Relaxed structures: AuSn4 with Ni on 2 of 4 Au sites and Pb on 2 of 16 Sn sites

The cell and atoms relaxed within their starting symmetry. The learned potential PET-MAD chose the sites of any additives.

The crystal (Au2Ni2Pb2Sn14), relaxed in r2SCAN:
20
Lattice="6.6554 0.0111 0.0165 3.1625 8.6324 0.0087 3.1674 -1.1458 8.5705" pbc="T T T"
Sn 2.259 1.733 0.19
Sn 7.912 6.784 1.227
Sn 3.76 4.317 1.53
Sn 4.886 7.169 1.796
Pb 7.326 3.927 2.673
Pb 6.222 0.886 2.844
Sn 3.08 1.149 3.072
Sn 9.07 6.574 4.168
Ni 8.168 -0.573 4.394
Au 9.843 3.775 4.367
Sn 5.436 5.532 4.591
Sn 7.96 1.859 5.594
Sn 3.795 -0.544 5.796
Sn 4.962 2.297 6.044
Sn 10.533 7.599 6.944
Sn 9.57 4.662 7.119
Sn 6.502 4.865 7.365
Sn 9.103 1.72 8.438
Ni 11.372 3.235 8.545
Au 12.941 7.488 8.548
